Relaxed structures: P63/mmc MoSe2(0001) on P-6m2 GaSe(0001)

4 cells of MoSe2(0001) on 3 of GaSe(0001), with [2-1-10] along [1-100]; the film is strained by −1.6% and −1.6% in the plane and +1.1% along its normal. The learned potential PET-MAD placed the film on the substrate, for up to three pairs of terminations. DFT then relaxed up to 6 Å on each side of the interface, with the rest of the substrate held and the rest of the film rigid, and the same atoms of each slab alone.

The interface (24 Ga, 16 Mo and 56 Se atoms), relaxed in r2SCAN+rVV10:
96
Lattice="0 6.5122 0 -5.6397 -3.2561 0 0 0 69.12" pbc="T T F"
Se -3.761 -2.167 6.818
Se -1.881 1.089 6.818
Se -0.001 4.345 6.818
Ga -3.762 0.003 7.98
Ga -0.002 0.003 7.98
Ga -1.882 3.259 7.98
Ga -3.759 0 10.421
Ga -5.639 3.256 10.421
Ga -1.879 3.256 10.421
Se -3.76 -2.171 11.581
Se -1.88 1.085 11.581
Se 0 4.341 11.581
Se -3.76 0 14.848
Se 0 0 14.848
Se -1.88 3.256 14.848
Ga -1.88 -1.085 16.006
Ga -3.76 2.171 16.006
Ga 0 2.171 16.006
Ga -1.88 -1.085 18.437
Ga -3.76 2.171 18.437
Ga 0 2.171 18.437
Se -3.76 0 19.594
Se 0 0 19.594
Se -1.88 3.256 19.594
Se -3.76 -2.171 22.861
Se -1.88 1.085 22.861
Se 0 4.341 22.861
Ga -3.76 0 24.019
Ga 0 0 24.019
Ga -1.88 3.256 24.019
Ga -3.76 0 26.451
Ga 0 0 26.451
Ga -1.88 3.256 26.451
Se -3.76 -2.171 27.609
Se -1.88 1.085 27.609
Se 0 4.341 27.609
Se -3.76 0 30.876
Se 0 0 30.876
Se -1.88 3.256 30.876
Ga -1.88 -1.085 32.03
Ga -3.76 2.169 32.028
Ga 0 2.172 32.029
Ga -3.757 2.167 34.457
Ga 0 2.171 34.459
Ga -1.88 5.426 34.461
Se -3.76 -0.004 35.616
Se -5.632 3.256 35.608
Se -1.884 3.256 35.615
Se -3.677 -2.038 39.092
Se -0.867 -0.414 39.103
Se -3.676 1.229 39.099
Se -0.847 2.843 39.101
Mo -5.556 -2.043 40.772
Mo -2.742 -0.407 40.772
Mo -5.556 1.22 40.774
Mo -2.731 2.85 40.771
Se -3.677 -2.038 42.446
Se -0.862 -0.411 42.448
Se -3.676 1.223 42.447
Se -0.853 2.845 42.447
Se -5.557 -2.038 45.686
Se -2.737 -0.41 45.686
Se -5.557 1.218 45.686
Se -2.737 2.846 45.686
Mo -3.676 -2.038 47.363
Mo -0.856 -0.41 47.363
Mo -3.676 1.218 47.363
Mo -0.856 2.846 47.363
Se -5.556 -2.038 49.04
Se -2.737 -0.41 49.04
Se -5.556 1.218 49.04
Se -2.737 2.846 49.04
Se -3.676 -2.044 52.328
Se -0.856 -0.416 52.328
Se -3.676 1.213 52.328
Se -0.856 2.841 52.328
Mo -5.557 -2.044 54.003
Mo -2.737 -0.416 54.003
Mo -5.557 1.213 54.003
Mo -2.737 2.84 54.003
Se -3.676 -2.043 55.679
Se -0.856 -0.415 55.679
Se -3.676 1.213 55.679
Se -0.856 2.841 55.679
Se -5.556 -2.041 58.957
Se -2.737 -0.413 58.957
Se -5.556 1.215 58.957
Se -2.737 2.843 58.957
Mo -3.675 -2.042 60.624
Mo -0.855 -0.413 60.624
Mo -3.675 1.215 60.624
Mo -0.855 2.843 60.624
Se -5.554 -2.041 62.297
Se -2.734 -0.413 62.297
Se -5.554 1.215 62.297
Se -2.734 2.843 62.297

The strained slab of P63/mmc MoSe2(0001) alone (16 Mo and 32 Se atoms), relaxed in r2SCAN+rVV10:
48
Lattice="0 6.5122 0 -5.6397 -3.2561 0 0 0 38.4" pbc="T T F"
Se -3.68 -2.023 7.588
Se -0.86 -0.395 7.588
Se -3.68 1.233 7.587
Se -0.86 2.861 7.588
Mo -5.559 -2.022 9.261
Mo -2.74 -0.394 9.261
Mo -5.559 1.233 9.261
Mo -2.739 2.861 9.261
Se -3.68 -2.023 10.937
Se -0.86 -0.395 10.937
Se -3.68 1.233 10.938
Se -0.86 2.862 10.937
Se -5.559 -2.038 14.204
Se -2.739 -0.41 14.204
Se -5.559 1.218 14.204
Se -2.739 2.846 14.204
Mo -3.678 -2.039 15.881
Mo -0.858 -0.411 15.881
Mo -3.678 1.217 15.881
Mo -0.858 2.845 15.881
Se -5.558 -2.039 17.558
Se -2.739 -0.411 17.558
Se -5.558 1.217 17.558
Se -2.739 2.845 17.558
Se -3.678 -2.044 20.846
Se -0.858 -0.416 20.846
Se -3.678 1.212 20.846
Se -0.858 2.84 20.846
Mo -5.559 -2.044 22.522
Mo -2.739 -0.416 22.522
Mo -5.559 1.212 22.522
Mo -2.739 2.84 22.522
Se -3.678 -2.044 24.198
Se -0.858 -0.416 24.198
Se -3.678 1.212 24.198
Se -0.858 2.84 24.198
Se -5.558 -2.042 27.476
Se -2.738 -0.413 27.476
Se -5.558 1.215 27.476
Se -2.738 2.843 27.476
Mo -3.677 -2.042 29.142
Mo -0.857 -0.414 29.142
Mo -3.677 1.214 29.142
Mo -0.857 2.842 29.142
Se -5.556 -2.042 30.816
Se -2.736 -0.414 30.816
Se -5.556 1.214 30.816
Se -2.736 2.842 30.816

The interface (24 Ga, 16 Mo and 56 Se atoms), relaxed in r2SCAN+rVV10:
96
Lattice="0 6.5122 0 -5.6397 -3.2561 0 0 0 69.12" pbc="T T F"
Se -3.761 0.003 6.82
Se -0.001 0.003 6.82
Se -1.881 3.259 6.82
Ga -1.882 -1.083 7.982
Ga -3.762 2.173 7.982
Ga -0.002 2.173 7.982
Ga -5.639 -1.085 10.423
Ga -3.759 2.171 10.423
Ga -1.879 5.427 10.423
Se -3.76 0 11.584
Se 0 0 11.584
Se -1.88 3.256 11.584
Se -3.76 -2.171 14.851
Se -1.88 1.085 14.851
Se 0 4.341 14.851
Ga -3.76 0 16.009
Ga 0 0 16.009
Ga -1.88 3.256 16.009
Ga -3.76 0 18.441
Ga 0 0 18.441
Ga -1.88 3.256 18.441
Se -3.76 -2.171 19.599
Se -1.88 1.085 19.599
Se 0 4.341 19.599
Se -3.76 0 22.866
Se 0 0 22.866
Se -1.88 3.256 22.866
Ga -1.88 -1.085 24.023
Ga -3.76 2.171 24.023
Ga 0 2.171 24.023
Ga -1.88 -1.085 26.454
Ga -3.76 2.171 26.454
Ga 0 2.171 26.454
Se -3.76 0 27.612
Se 0 0 27.612
Se -1.88 3.256 27.612
Se -3.76 -2.171 30.879
Se -1.88 1.085 30.879
Se 0 4.341 30.879
Ga -3.759 0 32.033
Ga -1.881 3.257 32.032
Ga 0 6.511 32.031
Ga -3.759 -0.004 34.462
Ga -5.637 3.251 34.46
Ga -1.88 3.254 34.46
Se -1.873 1.084 35.612
Se -3.763 4.339 35.617
Se 0 4.334 35.616
Se -5.553 -1.044 39.092
Se -2.742 0.578 39.102
Se -5.552 2.223 39.1
Se -2.723 3.835 39.1
Mo -4.618 0.586 40.772
Mo -1.792 2.206 40.772
Mo -4.607 3.844 40.771
Mo -1.792 5.468 40.774
Se -5.553 -1.044 42.446
Se -2.737 0.582 42.447
Se -5.551 2.217 42.447
Se -2.729 3.838 42.447
Se -4.612 0.584 45.686
Se -1.792 2.212 45.686
Se -4.612 3.84 45.686
Se -1.792 5.468 45.686
Mo -5.551 -1.045 47.363
Mo -2.731 0.583 47.363
Mo -5.551 2.211 47.363
Mo -2.731 3.839 47.363
Se -4.612 0.583 49.04
Se -1.792 2.211 49.04
Se -4.612 3.839 49.04
Se -1.792 5.467 49.04
Se -5.551 -1.05 52.328
Se -2.732 0.578 52.328
Se -5.551 2.206 52.328
Se -2.732 3.834 52.328
Mo -4.612 0.578 54.003
Mo -1.793 2.206 54.003
Mo -4.612 3.834 54.003
Mo -1.793 5.462 54.003
Se -5.551 -1.05 55.68
Se -2.731 0.578 55.68
Se -5.551 2.206 55.68
Se -2.731 3.834 55.68
Se -4.612 0.581 58.957
Se -1.792 2.209 58.957
Se -4.612 3.837 58.957
Se -1.792 5.465 58.957
Mo -5.55 -1.048 60.624
Mo -2.73 0.58 60.624
Mo -5.55 2.208 60.624
Mo -2.73 3.836 60.624
Se -4.609 0.58 62.298
Se -1.789 2.208 62.298
Se -4.609 3.837 62.298
Se -1.789 5.465 62.298
